Relaxed structures from a DFT study of H2Se adsorbed on amorphous SiO2 with 4.1 OH per nm²

They can include metastable forms and reference structures, such as a clean host or a free molecule. Learned potentials proposed many of the starting structures, and made any amorphous part.

A slab (H14O60SeSi29), relaxed in r2SCAN+rVV10 with the first 34 atoms held:
104
Lattice="12.0481 0 0 -0.1842 12.0409 0 0 0 28" pbc="T T F"
H 6.495 8.504 5
H 1.397 2.37 5.221
H 5.891 4.253 5.189
H 11.44 11.547 5.236
O 0.269 11.591 5.618
O 0.771 2.226 5.933
O 8.161 3.645 6.092
H 10.633 4.226 6.212
Si 6.606 3.958 6.436
Si 6.571 8.685 6.449
Si 0.771 0.764 6.654
O 7.192 10.182 6.744
H 2.94 4.14 6.884
Si 9.444 3.98 7.027
O 5.941 2.668 7.147
O 7.549 7.546 7.092
O 5.076 8.57 7.086
O 2.237 0.405 7.21
O 6.488 5.182 7.481
O 9.145 0.083 7.704
O 11.695 0.874 7.784
O 9.067 5.368 7.81
O 3.884 10.753 7.875
O 9.703 2.679 7.951
Si 7.654 6.183 7.968
Si 7.948 10.878 8
Si 3.326 0.06 8.346
Si 10.2 1.178 8.301
Si 4.285 9.267 8.312
O 8.806 9.659 8.647
O 2.967 8.441 8.835
O 6.863 11.426 9.101
O 5.329 9.28 9.562
O 2.308 11.819 9.685
Si 3.018 4.293 8.329
O 3.006 5.888 8.462
O 4.47 1.165 8.661
Si 5.369 2.514 8.67
O 4.387 3.748 8.988
O 1.811 3.578 9.147
O 7.319 6.419 9.535
Si 2.85 7.02 9.572
O 6.533 2.622 9.808
O 10.355 1.096 9.902
Si 9.196 9.469 10.214
O 1.406 6.788 10.279
O 11.731 3.279 10.55
O 10.684 9.99 10.497
O 4.135 7.027 10.575
Si 1.299 3.308 10.66
O 8.999 7.957 10.713
Si 7.108 11.489 10.705
O 9.046 3.177 10.786
Si 10.456 2.361 10.917
Si 4.961 8.4 10.911
O 7.97 0.859 11.032
Si 7.61 2.432 11.012
Si 7.654 7.079 10.966
Si 2.01 0.274 11.143
O 8.18 10.359 11.103
O 1.941 1.912 11.227
O 0.334 11.777 11.374
O 6.407 7.996 11.49
O 1.702 4.569 11.633
Si 1.179 6.118 11.744
O 5.865 11.323 11.726
O 3.964 9.256 11.846
Si 11.429 10.562 11.81
O 7.938 6.043 12.165
O 11.718 6.134 12.347
O 2.764 11.62 12.271
O 10.744 1.821 12.406
O 0.235 9.305 12.357
O 7.124 2.752 12.52
O 1.971 7.163 12.718
O 10.365 11.209 12.877
Si 3.37 10.272 12.958
Si 1.174 8.443 13.368
Si 5.954 11.273 13.379
Si 10.302 0.687 13.464
H 8.005 10.378 13.451
H 1.282 2.527 13.717
Si 8.248 6.445 13.726
O 9.706 7.185 13.741
O 8.749 0.938 13.801
Si 11.195 6.59 13.843
Si 7.383 1.849 13.876
O 2.281 9.493 13.883
O 7.136 10.254 13.851
O 4.574 10.671 13.937
O 6.231 0.722 13.955
H 7.023 8.309 14.142
O 7.112 7.372 14.372
O 0.15 7.751 14.421
H 2.637 3.919 14.5
O 8.378 5.09 14.615
O 11.259 0.925 14.752
O 11.106 5.311 14.836
H 11.853 4.682 14.907
H 9.294 4.923 14.904
Se 1.559 3.082 15.04
H 7.57 3.694 15.069
O 7.312 2.756 15.182
H 11.182 0.339 15.506

A slab (H14O60SeSi29), relaxed in r2SCAN+rVV10 with the first 34 atoms held:
104
Lattice="12.0481 0 0 -0.1842 12.0409 0 0 0 28" pbc="T T F"
H 6.495 8.504 5
H 1.397 2.37 5.221
H 5.891 4.253 5.189
H 11.44 11.547 5.236
O 0.269 11.591 5.618
O 0.771 2.226 5.933
O 8.161 3.645 6.092
H 10.633 4.226 6.212
Si 6.606 3.958 6.436
Si 6.571 8.685 6.449
Si 0.771 0.764 6.654
O 7.192 10.182 6.744
H 2.94 4.14 6.884
Si 9.444 3.98 7.027
O 5.941 2.668 7.147
O 7.549 7.546 7.092
O 5.076 8.57 7.086
O 2.237 0.405 7.21
O 6.488 5.182 7.481
O 9.145 0.083 7.704
O 11.695 0.874 7.784
O 9.067 5.368 7.81
O 3.884 10.753 7.875
O 9.703 2.679 7.951
Si 7.654 6.183 7.968
Si 7.948 10.878 8
Si 3.326 0.06 8.346
Si 10.2 1.178 8.301
Si 4.285 9.267 8.312
O 8.806 9.659 8.647
O 2.967 8.441 8.835
O 6.863 11.426 9.101
O 5.329 9.28 9.562
O 2.308 11.819 9.685
Si 3.017 4.292 8.329
O 3.005 5.887 8.463
O 4.47 1.165 8.661
Si 5.368 2.514 8.67
O 4.387 3.748 8.988
O 1.811 3.576 9.147
O 7.319 6.418 9.535
Si 2.849 7.02 9.573
O 6.533 2.622 9.808
O 10.355 1.096 9.902
Si 9.196 9.469 10.214
O 1.406 6.789 10.28
O 10.683 9.99 10.497
O 11.731 3.278 10.55
O 4.135 7.027 10.575
Si 1.299 3.308 10.66
O 8.999 7.956 10.713
Si 7.107 11.489 10.705
O 9.046 3.177 10.786
Si 10.456 2.361 10.918
Si 4.961 8.4 10.911
O 7.969 0.859 11.032
Si 7.61 2.432 11.012
Si 7.654 7.078 10.966
Si 2.009 0.274 11.143
O 8.179 10.359 11.103
O 1.941 1.911 11.227
O 0.334 11.776 11.375
O 6.407 7.995 11.49
O 1.703 4.57 11.631
Si 1.179 6.118 11.744
O 5.865 11.324 11.726
O 3.964 9.256 11.846
Si 11.428 10.562 11.81
O 7.939 6.043 12.166
O 11.718 6.133 12.347
O 2.763 11.62 12.271
O 10.744 1.82 12.406
O 0.233 9.305 12.359
O 7.123 2.752 12.52
O 1.97 7.163 12.718
O 10.364 11.209 12.877
Si 3.369 10.271 12.958
Si 1.173 8.443 13.369
H 8.004 10.378 13.449
Si 5.954 11.273 13.379
Si 10.301 0.687 13.465
H 1.274 2.513 13.712
Si 8.248 6.445 13.726
O 9.706 7.185 13.742
O 8.748 0.938 13.801
Si 11.195 6.59 13.843
Si 7.382 1.85 13.876
O 2.281 9.493 13.882
O 7.135 10.255 13.851
O 4.574 10.671 13.937
O 6.229 0.722 13.955
H 7.024 8.31 14.142
O 7.113 7.373 14.372
O 0.15 7.75 14.421
H 2.63 3.91 14.487
O 8.378 5.09 14.616
O 11.257 0.924 14.753
O 11.106 5.31 14.836
H 11.851 4.678 14.901
H 9.294 4.924 14.905
Se 1.552 3.078 15.032
H 7.569 3.694 15.069
O 7.31 2.757 15.182
H 11.171 0.347 15.513

A slab (H14O60SeSi29), relaxed in r2SCAN+rVV10 with the first 34 atoms held:
104
Lattice="12.0481 0 0 -0.1842 12.0409 0 0 0 28" pbc="T T F"
H 6.495 8.504 5
H 1.397 2.37 5.221
H 5.891 4.253 5.189
H 11.44 11.547 5.236
O 0.269 11.591 5.618
O 0.771 2.226 5.933
O 8.161 3.645 6.092
H 10.633 4.226 6.212
Si 6.606 3.958 6.436
Si 6.571 8.685 6.449
Si 0.771 0.764 6.654
O 7.192 10.182 6.744
H 2.94 4.14 6.884
Si 9.444 3.98 7.027
O 5.941 2.668 7.147
O 7.549 7.546 7.092
O 5.076 8.57 7.086
O 2.237 0.405 7.21
O 6.488 5.182 7.481
O 9.145 0.083 7.704
O 11.695 0.874 7.784
O 9.067 5.368 7.81
O 3.884 10.753 7.875
O 9.703 2.679 7.951
Si 7.654 6.183 7.968
Si 7.948 10.878 8
Si 3.326 0.06 8.346
Si 10.2 1.178 8.301
Si 4.285 9.267 8.312
O 8.806 9.659 8.647
O 2.967 8.441 8.835
O 6.863 11.426 9.101
O 5.329 9.28 9.562
O 2.308 11.819 9.685
Si 3.016 4.294 8.329
O 3.01 5.89 8.46
O 4.471 1.164 8.661
Si 5.367 2.514 8.669
O 4.385 3.746 8.989
O 1.807 3.587 9.152
O 7.32 6.419 9.535
Si 2.852 7.02 9.572
O 6.533 2.623 9.806
O 10.349 1.09 9.902
Si 9.198 9.47 10.214
O 1.409 6.784 10.279
O 10.686 9.99 10.493
O 11.729 3.268 10.554
O 4.137 7.028 10.575
Si 1.297 3.307 10.664
O 9 7.958 10.714
Si 7.107 11.489 10.705
O 9.045 3.174 10.788
Si 10.453 2.353 10.92
Si 4.961 8.401 10.911
O 7.962 0.86 11.041
Si 7.607 2.434 11.012
Si 7.654 7.081 10.966
Si 2.014 0.279 11.142
O 8.183 10.362 11.103
O 1.947 1.914 11.224
O 0.337 11.782 11.369
O 6.408 7.998 11.49
O 1.688 4.568 11.642
Si 1.176 6.121 11.746
O 5.865 11.319 11.727
O 3.965 9.257 11.847
Si 11.435 10.566 11.802
O 7.937 6.045 12.166
O 11.712 6.146 12.344
O 0.242 9.309 12.349
O 2.765 11.621 12.271
O 10.733 1.807 12.409
O 7.118 2.761 12.519
O 1.968 7.166 12.719
O 10.375 11.214 12.869
Si 3.369 10.273 12.958
Si 1.174 8.449 13.368
Si 5.951 11.275 13.379
Si 10.286 0.674 13.471
H 8.008 10.386 13.476
Si 8.242 6.451 13.726
O 9.701 7.189 13.746
O 8.74 0.952 13.816
Si 11.193 6.603 13.84
Si 7.37 1.858 13.873
O 2.283 9.495 13.884
O 7.132 10.261 13.86
O 4.573 10.672 13.939
O 6.222 0.728 13.95
H 7.018 8.313 14.146
H 0.961 2.289 14.378
O 7.107 7.376 14.373
O 0.146 7.761 14.419
O 8.375 5.095 14.618
Se 1.858 3.399 14.729
O 11.209 0.806 14.802
O 11.118 5.317 14.832
H 11.909 4.745 14.902
H 9.291 4.93 14.904
H 7.555 3.705 15.063
O 7.313 2.763 15.183
H 10.801 1.183 15.584
H 1.81 3.004 16.141

A slab (H14O60SeSi29), relaxed in r2SCAN+rVV10 with the first 34 atoms held:
104
Lattice="12.0481 0 0 -0.1842 12.0409 0 0 0 28" pbc="T T F"
H 6.495 8.504 5
H 1.397 2.37 5.221
H 5.891 4.253 5.189
H 11.44 11.547 5.236
O 0.269 11.591 5.618
O 0.771 2.226 5.933
O 8.161 3.645 6.092
H 10.633 4.226 6.212
Si 6.606 3.958 6.436
Si 6.571 8.685 6.449
Si 0.771 0.764 6.654
O 7.192 10.182 6.744
H 2.94 4.14 6.884
Si 9.444 3.98 7.027
O 5.941 2.668 7.147
O 7.549 7.546 7.092
O 5.076 8.57 7.086
O 2.237 0.405 7.21
O 6.488 5.182 7.481
O 9.145 0.083 7.704
O 11.695 0.874 7.784
O 9.067 5.368 7.81
O 3.884 10.753 7.875
O 9.703 2.679 7.951
Si 7.654 6.183 7.968
Si 7.948 10.878 8
Si 3.326 0.06 8.346
Si 10.2 1.178 8.301
Si 4.285 9.267 8.312
O 8.806 9.659 8.647
O 2.967 8.441 8.835
O 6.863 11.426 9.101
O 5.329 9.28 9.562
O 2.308 11.819 9.685
Si 3.018 4.294 8.328
O 3.014 5.89 8.455
O 4.471 1.164 8.66
Si 5.367 2.514 8.669
O 4.385 3.747 8.988
O 1.808 3.59 9.15
O 7.322 6.42 9.536
Si 2.853 7.019 9.568
O 6.529 2.62 9.809
O 10.352 1.094 9.902
Si 9.195 9.473 10.216
O 1.405 6.783 10.268
O 11.73 3.275 10.545
O 10.679 10 10.503
O 4.134 7.027 10.574
Si 1.296 3.309 10.662
O 9 7.96 10.717
Si 7.107 11.492 10.704
O 9.042 3.183 10.767
Si 10.45 2.365 10.911
Si 4.961 8.399 10.911
O 7.967 0.862 11.035
Si 7.611 2.436 11.008
Si 7.656 7.08 10.967
Si 2.01 0.281 11.141
O 8.176 10.361 11.104
O 1.952 1.917 11.22
O 0.334 11.785 11.375
O 6.407 7.994 11.493
O 1.69 4.572 11.637
Si 1.179 6.124 11.736
O 5.862 11.325 11.724
O 3.967 9.258 11.846
Si 11.422 10.578 11.815
O 7.947 6.045 12.167
O 11.717 6.141 12.343
O 2.768 11.626 12.268
O 10.72 1.835 12.404
O 0.222 9.318 12.368
O 7.142 2.76 12.521
O 1.965 7.179 12.702
O 10.362 11.227 12.883
Si 3.372 10.277 12.954
H 3.643 2.943 13.375
Si 1.173 8.455 13.364
Si 5.953 11.278 13.376
Si 10.303 0.706 13.474
H 8.008 10.397 13.465
Si 8.246 6.436 13.729
O 8.747 0.946 13.823
Si 11.208 6.596 13.839
O 9.711 7.163 13.765
O 6.222 0.731 13.945
Si 7.381 1.854 13.874
O 2.282 9.501 13.88
O 7.135 10.264 13.854
O 4.574 10.676 13.937
Se 3.879 4.256 13.98
H 7.021 8.299 14.142
O 7.119 7.366 14.383
O 0.158 7.752 14.422
O 8.371 5.076 14.617
O 11.265 0.958 14.75
O 11.14 5.305 14.834
H 9.278 4.903 14.919
H 4.787 3.662 14.967
H 11.911 4.747 14.969
H 7.549 3.695 15.066
O 7.278 2.761 15.183
H 11.181 0.397 15.523
